Relaxed crystal structures

Er4GeTe3 (Cmmm), relaxed in r2SCAN:
{"group": "Cmmm", "cell": {"a": 8.602, "b": 12.074, "c": 4.236}, "sites": [["Er", "4g", 0.278, 0, 0], ["Er", "4j", 0, 0.2672, 0.5], ["Ge", "2c", 0.5, 0, 0.5], ["Te", "2d", 0, 0, 0.5], ["Te", "4e", 0.25, 0.25, 0]]}

BiZr4Te3 (Pmmn), relaxed in r2SCAN:
{"group": "Pmmn", "origin": 2, "cell": {"a": 5.376, "b": 10.75, "c": 7.421}, "sites": [["Bi", "2a", 0.25, 0.25, 0.1943], ["Zr", "2a", 0.25, 0.25, 0.6218], ["Zr", "2b", 0.25, 0.75, 0.6188], ["Zr", "4e", 0.25, 0.5004, 0.3775], ["Te", "2b", 0.25, 0.75, 0.2087], ["Te", "4e", 0.25, 0.5004, 0.7867]]}

La4GaTe3 (P2/c), relaxed in r2SCAN:
{"group": "P2/c", "cell": {"a": 7.963, "b": 9.169, "c": 7.892, "beta": 109.43}, "sites": [["La", "4g", 0.2324, 0.1157, 0.0012], ["La", "4g", 0.2389, 0.3611, 0.4871], ["Ga", "2e", 0, 0.128, 0.25], ["Te", "2e", 0, 0.6233, 0.25], ["Te", "2f", 0.5, 0.3779, 0.25], ["Te", "2f", 0.5, 0.8741, 0.25]]}

Nd4SbTe3 (I4/mmm), relaxed in r2SCAN:
{"group": "I4/mmm", "cell": {"a": 6.369, "c": 12.769}, "sites": [["Nd", "4c", 0, 0.5, 0], ["Nd", "4e", 0, 0, 0.2417], ["Sb", "2a", 0, 0, 0], ["Te", "2b", 0, 0, 0.5], ["Te", "4d", 0, 0.5, 0.25]]}
